Relaxed structures: P-3m1 MgCl2(0001) on P-3m1 Hf2N2S(0001)

1 cell of MgCl2(0001) on 1 of Hf2N2S(0001), with [2-1-10] along [11-20]; the film is strained by −1.2% and −1.2% in the plane and +1.9% along its normal. The learned potential PET-MAD placed the film on the substrate, for up to three pairs of terminations. DFT then relaxed up to 6 Å on each side of the interface, with the rest of the substrate held and the rest of the film rigid, and the same atoms of each slab alone.

The interface (8 Cl, 8 Hf, 4 Mg, 8 N and 4 S atoms), relaxed in r2SCAN+rVV10:
32
Lattice="3.5708 0 0 -1.7854 3.0924 0 0 0 60.48" pbc="T T F"
N -0.001 2.063 6.714
Hf 1.785 1.032 7.246
S 0.001 0.003 9.141
Hf -0.001 2.062 11.026
N 1.785 1.031 11.476
N 0 2.062 13.196
Hf 1.785 1.031 13.64
S 0 0 15.533
Hf 0 2.062 17.425
N 1.785 1.031 17.87
N 0 2.062 19.59
Hf 1.785 1.031 20.034
S 0 0 21.926
Hf 0 2.062 23.818
N 1.785 1.031 24.263
N 0 2.061 25.98
Hf 1.785 1.03 26.425
S 1.785 3.092 28.317
Hf -0.001 2.059 30.2
N 1.785 1.029 30.712
Cl 0.018 2.062 33.471
Mg -1.768 3.092 34.848
Cl 1.803 1.03 36.23
Cl 0.036 2.062 39.297
Mg 0.036 0.001 40.684
Cl 1.821 1.032 42.072
Cl 0.036 2.062 45.253
Mg 0.036 0.001 46.641
Cl 1.821 1.032 48.028
Cl 0.037 2.06 51.091
Mg -1.751 3.09 52.471
Cl 1.822 1.029 53.866

The strained slab of P-3m1 MgCl2(0001) alone (8 Cl and 4 Mg atoms), relaxed in r2SCAN+rVV10:
12
Lattice="3.5708 0 0 -1.7854 3.0924 0 0 0 33.6" pbc="T T F"
Cl 0.041 2.065 6.581
Mg 0.04 0.005 7.973
Cl 1.827 1.034 9.354
Cl 0.045 2.06 12.449
Mg -1.74 3.091 13.837
Cl 1.83 1.029 15.225
Cl 0.045 2.06 18.406
Mg -1.74 3.091 19.794
Cl 1.83 1.029 21.181
Cl 0.046 2.058 24.244
Mg -1.742 3.087 25.624
Cl 1.832 1.027 27.018
